Relaxed structures: Pnma LaYO3(001) on Fm-3m GeTe(100)

2 cells of LaYO3(001) on 6 of GeTe(100), with [010] along [011]; the film is strained by +3.8% and −0.9% in the plane and −1.1% along its normal. The learned potential PET-MAD placed the film on the substrate, for up to three pairs of terminations. DFT then relaxed up to 6 Å on each side of the interface, with the rest of the substrate held and the rest of the film rigid, and the same atoms of each slab alone.

The interface (48 Ge, 28 La, 84 O, 48 Te and 28 Y atoms), relaxed in r2SCAN+rVV10:
236
Lattice="8.4071 0 0 0 12.6107 0 0 0 56" pbc="T T F"
Te 0.001 4.084 6.884
Te 4.204 4.084 6.884
Te 0.001 8.288 6.884
Te 4.204 8.288 6.884
Te 0.001 12.491 6.884
Te 4.204 12.491 6.884
Ge 2.103 2.268 7.056
Ge 6.306 2.268 7.056
Ge 2.103 6.472 7.056
Ge 6.306 6.472 7.056
Ge 2.103 10.676 7.056
Ge 6.306 10.676 7.056
Ge 4.2 0.091 9.718
Ge 8.403 0.091 9.718
Ge 4.2 4.295 9.718
Ge 8.403 4.295 9.718
Ge 4.2 8.499 9.718
Ge 8.403 8.499 9.718
Te 2.103 2.001 9.838
Te 6.306 2.001 9.838
Te 2.103 6.205 9.838
Te 6.306 6.205 9.838
Te 2.103 10.408 9.838
Te 6.306 10.408 9.838
Te 0 0 12.861
Te 4.204 0 12.861
Ge 2.102 2.102 12.861
Ge 6.305 2.102 12.861
Te 0 4.204 12.861
Te 4.204 4.204 12.861
Ge 2.102 6.305 12.861
Ge 6.305 6.305 12.861
Te 0 8.407 12.861
Te 4.204 8.407 12.861
Ge 2.102 10.509 12.861
Ge 6.305 10.509 12.861
Ge 0 0 15.833
Ge 4.204 0 15.833
Te 2.102 2.102 15.833
Te 6.305 2.102 15.833
Ge 0 4.204 15.833
Ge 4.204 4.204 15.833
Te 2.102 6.305 15.833
Te 6.305 6.305 15.833
Ge 0 8.407 15.833
Ge 4.204 8.407 15.833
Te 2.102 10.509 15.833
Te 6.305 10.509 15.833
Te 0 0 18.805
Te 4.204 0 18.805
Ge 2.102 2.102 18.805
Ge 6.305 2.102 18.805
Te 0 4.204 18.805
Te 4.204 4.204 18.805
Ge 2.102 6.305 18.805
Ge 6.305 6.305 18.805
Te 0 8.407 18.805
Te 4.204 8.407 18.805
Ge 2.102 10.509 18.805
Ge 6.305 10.509 18.805
Ge 0 0 21.777
Ge 4.204 0 21.777
Te 2.102 2.102 21.777
Te 6.305 2.102 21.777
Ge 0 4.204 21.777
Ge 4.204 4.204 21.777
Te 2.102 6.305 21.777
Te 6.305 6.305 21.777
Ge 0 8.407 21.777
Ge 4.204 8.407 21.777
Te 2.102 10.509 21.777
Te 6.305 10.509 21.777
Ge 1.923 6.297 24.622
Ge 6.129 6.302 24.6
Ge 1.957 2.162 24.674
Ge 6.154 2.19 24.663
Te 0.009 4.221 24.685
Te 4.21 4.226 24.684
Te 0.012 8.396 24.698
Te 4.213 8.384 24.695
Ge 6.176 10.384 24.745
Te 0.016 0.001 24.782
Te 4.244 0.003 24.779
Ge 1.958 10.434 24.757
Te 2.138 2 27.511
Ge 4.203 12.471 27.55
Te 6.357 2.095 27.59
Te 6.334 10.518 27.572
Te 2.131 10.625 27.639
Ge 8.276 12.513 27.554
Ge 0.144 3.831 28.2
Ge 4.066 3.834 28.209
Ge 4.124 8.582 28.238
Te 2.173 6.353 28.301
Ge 0.04 8.541 28.257
Te 6.383 6.517 28.568
O 0.263 3.287 30.019
O 3.934 3.28 30.024
O 4.025 9.24 30.048
O 0.174 9.22 30.059
La 6.307 2.292 30.811
La 2.086 1.818 30.943
Y 0.016 11.424 30.928
Y 4.199 11.443 30.928
La 6.3 8.657 31.031
O 6.311 11.153 30.957
Y 4.226 5.252 31.106
Y 8.376 5.258 31.104
La 2.121 8.092 31.081
O 6.301 4.508 31.305
O 2.105 11.97 31.485
O 2.096 5.765 31.744
O 4.592 0.956 31.849
O 8.034 0.958 31.837
O 4.707 7.226 32.08
O 7.848 7.201 32.108
O 4.465 10.518 32.903
O 8.15 10.518 32.911
O 2.099 2.42 33.079
O 4.341 4.3 33.086
O 8.263 4.289 33.088
O 2.096 8.812 33.196
La 6.308 11.862 33.711
La 6.31 5.56 33.751
Y 0.009 2.137 33.865
Y 4.19 2.144 33.861
Y -0.001 8.42 33.948
La 2.106 11.255 33.932
La 2.101 4.938 34.018
Y 4.197 8.426 33.95
O 6.302 1.738 34.487
O 6.299 8.094 34.598
O 0.563 0.214 34.971
O 3.636 0.231 34.979
O 0.587 6.582 35.068
O 3.607 6.598 35.078
O 0.554 3.306 35.714
O 3.607 3.352 35.681
O 0.554 9.612 35.714
O 3.607 9.658 35.681
O 6.306 4.866 36.022
O 6.306 11.172 36.022
La 2.096 1.772 36.694
La 2.096 8.077 36.694
Y 0 5.262 36.79
Y 4.202 5.264 36.786
Y 0 11.568 36.79
Y 4.202 11.569 36.786
La 6.307 2.452 36.883
La 6.307 8.757 36.883
O 2.098 5.66 37.554
O 2.098 11.966 37.554
O 4.785 0.879 37.89
O 7.839 0.91 37.869
O 4.785 7.184 37.89
O 7.839 7.215 37.869
O 4.794 4.026 38.582
O 7.848 4.065 38.612
O 4.794 10.331 38.582
O 7.848 10.37 38.612
O 2.098 2.506 38.921
O 2.098 8.812 38.921
La 6.309 5.604 39.593
La 6.309 11.91 39.593
Y 4.202 2.111 39.688
Y 8.405 2.112 39.688
Y 4.202 8.417 39.688
Y 8.405 8.418 39.688
La 2.097 4.925 39.782
La 2.097 11.23 39.782
O 6.305 1.714 40.455
O 6.305 8.019 40.455
O 0.558 0.156 40.766
O 3.616 0.193 40.789
O 0.558 6.461 40.766
O 3.616 6.499 40.789
O 0.554 3.306 41.514
O 3.607 3.352 41.482
O 0.554 9.612 41.514
O 3.607 9.658 41.482
O 6.306 4.866 41.822
O 6.306 11.172 41.822
La 2.096 1.772 42.494
La 2.096 8.077 42.494
Y 0 5.262 42.59
Y 4.202 5.264 42.587
Y 0 11.568 42.59
Y 4.202 11.569 42.587
La 6.307 2.452 42.683
La 6.307 8.757 42.683
O 2.098 5.66 43.354
O 2.098 11.966 43.354
O 4.785 0.879 43.69
O 7.839 0.91 43.67
O 4.785 7.184 43.69
O 7.839 7.215 43.67
O 4.794 4.026 44.382
O 7.848 4.065 44.412
O 4.794 10.331 44.382
O 7.848 10.37 44.412
O 2.102 2.494 44.737
O 2.102 8.799 44.737
La 6.302 5.659 45.352
La 6.302 11.965 45.352
Y 0.014 2.147 45.517
Y 4.187 2.142 45.515
Y 4.187 8.447 45.515
Y 0.014 8.453 45.517
La 2.086 4.888 45.612
La 2.086 11.194 45.612
O 0.284 0.027 46.334
O 3.907 0.019 46.33
O 6.305 1.761 46.26
O 0.284 6.332 46.334
O 3.907 6.324 46.33
O 6.305 8.066 46.26
O 0.621 3.44 47.308
O 3.584 3.435 47.31
O 0.621 9.746 47.308
O 3.584 9.741 47.31
O 6.303 4.839 48.064
O 6.303 11.144 48.064
Y 4.187 5.545 48.287
Y 0.006 5.551 48.292
Y 0.006 11.856 48.292
Y 4.187 11.85 48.287
La 6.3 2.41 48.452
La 6.3 8.715 48.452
La 2.101 1.987 48.608
La 2.101 8.293 48.608
O 2.098 5.905 48.719
O 2.098 12.211 48.719
O 4.412 1.285 49.112
O 8.191 1.289 49.115
O 4.412 7.59 49.112
O 8.191 7.595 49.115

The strained slab of Pnma LaYO3(001) alone (28 La, 84 O and 28 Y atoms), relaxed in r2SCAN+rVV10:
140
Lattice="8.4071 0 0 0 12.6107 0 0 0 32" pbc="T T F"
O 0.223 2.963 6.585
O 3.989 2.966 6.58
O 0.224 9.266 6.586
O 3.989 9.271 6.579
O 6.311 4.689 6.923
O 6.311 10.985 6.933
La 6.309 8.587 7.146
La 6.309 2.288 7.153
La 2.108 1.837 7.252
La 2.109 8.142 7.252
Y 4.224 5.015 7.393
Y 8.396 5.012 7.399
Y 4.224 11.32 7.394
Y 8.397 11.316 7.401
O 2.107 5.681 7.695
O 2.107 11.988 7.692
O 4.799 0.789 8.388
O 7.812 0.783 8.391
O 4.798 7.096 8.387
O 7.811 7.089 8.392
O 4.543 4.19 9.325
O 8.077 4.186 9.332
O 4.537 10.498 9.329
O 8.085 10.496 9.337
O 2.104 2.495 9.434
O 2.104 8.798 9.434
La 6.311 5.656 10.076
La 6.311 11.961 10.075
Y 4.212 2.099 10.186
Y 8.404 2.093 10.188
Y 4.213 8.405 10.185
Y 8.404 8.399 10.187
La 2.112 4.904 10.326
La 2.111 11.209 10.328
O 6.306 1.742 10.931
O 6.306 8.049 10.931
O 0.605 0.207 11.309
O 3.608 0.222 11.315
O 0.604 6.511 11.307
O 3.609 6.525 11.313
O 0.56 3.308 12.023
O 3.613 3.354 11.99
O 0.56 9.613 12.023
O 3.613 9.659 11.99
O 6.312 4.868 12.331
O 6.312 11.173 12.331
La 2.103 1.774 13.003
La 2.103 8.079 13.003
Y 0.006 5.264 13.099
Y 4.208 5.265 13.095
Y 0.006 11.569 13.099
Y 4.208 11.571 13.095
La 6.314 2.453 13.192
La 6.314 8.759 13.192
O 2.104 5.662 13.863
O 2.104 11.967 13.863
O 4.791 0.88 14.199
O 7.846 0.911 14.178
O 4.791 7.186 14.199
O 7.846 7.217 14.178
O 4.801 4.027 14.891
O 7.854 4.067 14.921
O 4.801 10.333 14.891
O 7.854 10.372 14.921
O 2.104 2.508 15.23
O 2.104 8.814 15.23
La 6.315 5.606 15.902
La 6.315 11.911 15.902
Y 0.004 2.114 15.996
Y 4.208 2.113 15.997
Y 0.004 8.42 15.996
Y 4.208 8.418 15.997
La 2.103 4.926 16.091
La 2.103 11.232 16.091
O 6.311 1.716 16.764
O 6.311 8.021 16.764
O 0.565 0.157 17.075
O 3.622 0.195 17.099
O 0.565 6.463 17.075
O 3.622 6.501 17.099
O 0.56 3.308 17.823
O 3.613 3.354 17.791
O 0.56 9.613 17.823
O 3.613 9.659 17.791
O 6.312 4.868 18.131
O 6.312 11.173 18.131
La 2.103 1.774 18.803
La 2.103 8.079 18.803
Y 0.006 5.264 18.899
Y 4.208 5.265 18.896
Y 0.006 11.569 18.899
Y 4.208 11.571 18.896
La 6.314 2.453 18.992
La 6.314 8.759 18.992
O 2.104 5.662 19.663
O 2.104 11.967 19.663
O 4.791 0.88 19.999
O 7.846 0.911 19.979
O 4.791 7.186 19.999
O 7.846 7.217 19.979
O 4.801 4.027 20.691
O 7.854 4.067 20.721
O 4.801 10.333 20.691
O 7.854 10.372 20.721
O 2.108 2.496 21.046
O 2.108 8.801 21.046
La 6.308 5.661 21.661
La 6.308 11.966 21.661
Y 0.02 2.149 21.826
Y 4.193 2.144 21.824
Y 4.193 8.449 21.824
Y 0.02 8.454 21.826
La 2.093 4.89 21.921
La 2.093 11.195 21.921
O 0.29 0.028 22.643
O 3.913 0.021 22.639
O 6.312 1.763 22.569
O 0.29 6.334 22.643
O 3.913 6.326 22.639
O 6.312 8.068 22.569
O 0.628 3.442 23.617
O 3.591 3.437 23.619
O 0.628 9.747 23.617
O 3.591 9.742 23.619
O 6.309 4.84 24.373
O 6.309 11.146 24.373
Y 4.194 5.547 24.596
Y 0.012 5.552 24.601
Y 0.012 11.858 24.601
Y 4.194 11.852 24.596
La 6.306 2.412 24.761
La 6.306 8.717 24.761
La 2.107 1.989 24.916
La 2.107 8.294 24.916
O 2.104 5.907 25.028
O 2.104 12.213 25.028
O 4.418 1.286 25.421
O 8.198 1.291 25.424
O 4.418 7.592 25.421
O 8.198 7.596 25.424
